Relaxed crystal structures

Ca2RuO4 (Cmce), relaxed in r2SCAN:
{"group": "Cmce", "cell": {"a": 12.458, "b": 5.284, "c": 5.285}, "sites": [["Ca", "8d", 0.3471, 0, 0], ["Ru", "4a", 0, 0, 0], ["O", "8d", 0.1653, 0, 0], ["O", "8f", 0, 0.1836, 0.3162]]}

CaMoO3 (Imma), relaxed in r2SCAN:
{"group": "Imma", "cell": {"a": 5.525, "b": 7.805, "c": 5.542}, "sites": [["Ca", "4e", 0, 0.25, 0.515], ["Mo", "4a", 0, 0, 0], ["O", "4e", 0, 0.25, 0.0956], ["O", "8g", 0.25, 0.9489, 0.25]]}

CaPt2O4 (P42/mmc), relaxed in r2SCAN:
{"group": "P4_2/mmc", "cell": {"a": 5.708, "c": 5.669}, "sites": [["Ca", "2c", 0, 0.5, 0], ["Pt", "4k", 0.2586, 0.5, 0.5], ["O", "8n", 0.2574, 0.2574, 0.25]]}

CaSc3O4 (Pm-3m), relaxed in r2SCAN:
{"group": "Pm-3m", "cell": {"a": 4.521}, "sites": [["Ca", "1a", 0, 0, 0], ["Sc", "3c", 0, 0.5, 0.5], ["O", "1b", 0.5, 0.5, 0.5], ["O", "3d", 0.5, 0, 0]]}

CaZrO2 (R-3m), relaxed in r2SCAN:
{"group": "R-3m", "cell": {"a": 3.166, "c": 17.311}, "sites": [["Ca", "3a", 0, 0, 0], ["Zr", "3b", 0, 0, 0.5], ["O", "6c", 0, 0, 0.2518]]}

CaCuO3 (Pm-3m), relaxed in r2SCAN:
{"group": "Pm-3m", "cell": {"a": 3.748}, "sites": [["Ca", "1a", 0, 0, 0], ["Cu", "1b", 0.5, 0.5, 0.5], ["O", "3c", 0, 0.5, 0.5]]}

CaNbO3 (Imma), relaxed in r2SCAN:
{"group": "Imma", "cell": {"a": 5.62, "b": 7.834, "c": 5.606}, "sites": [["Ca", "4e", 0, 0.25, 0.5189], ["Nb", "4a", 0, 0, 0], ["O", "4e", 0, 0.25, 0.0954], ["O", "8g", 0.25, 0.9475, 0.25]]}

CaW2O6 (R32), relaxed in r2SCAN:
{"group": "R32", "cell": {"a": 5.436, "c": 13.339}, "sites": [["Ca", "3a", 0, 0, 0], ["W", "6c", 0, 0, 0.2498], ["O", "9d", 0.4553, 0, 0], ["O", "9e", 0.5361, 0, 0.5]]}

CaW2O6 (P4/mmm), relaxed in r2SCAN:
{"group": "P4/mmm", "cell": {"a": 3.866, "c": 7.723}, "sites": [["Ca", "1a", 0, 0, 0], ["W", "2h", 0.5, 0.5, 0.2576], ["O", "1c", 0.5, 0.5, 0], ["O", "1d", 0.5, 0.5, 0.5], ["O", "4i", 0, 0.5, 0.2394]]}
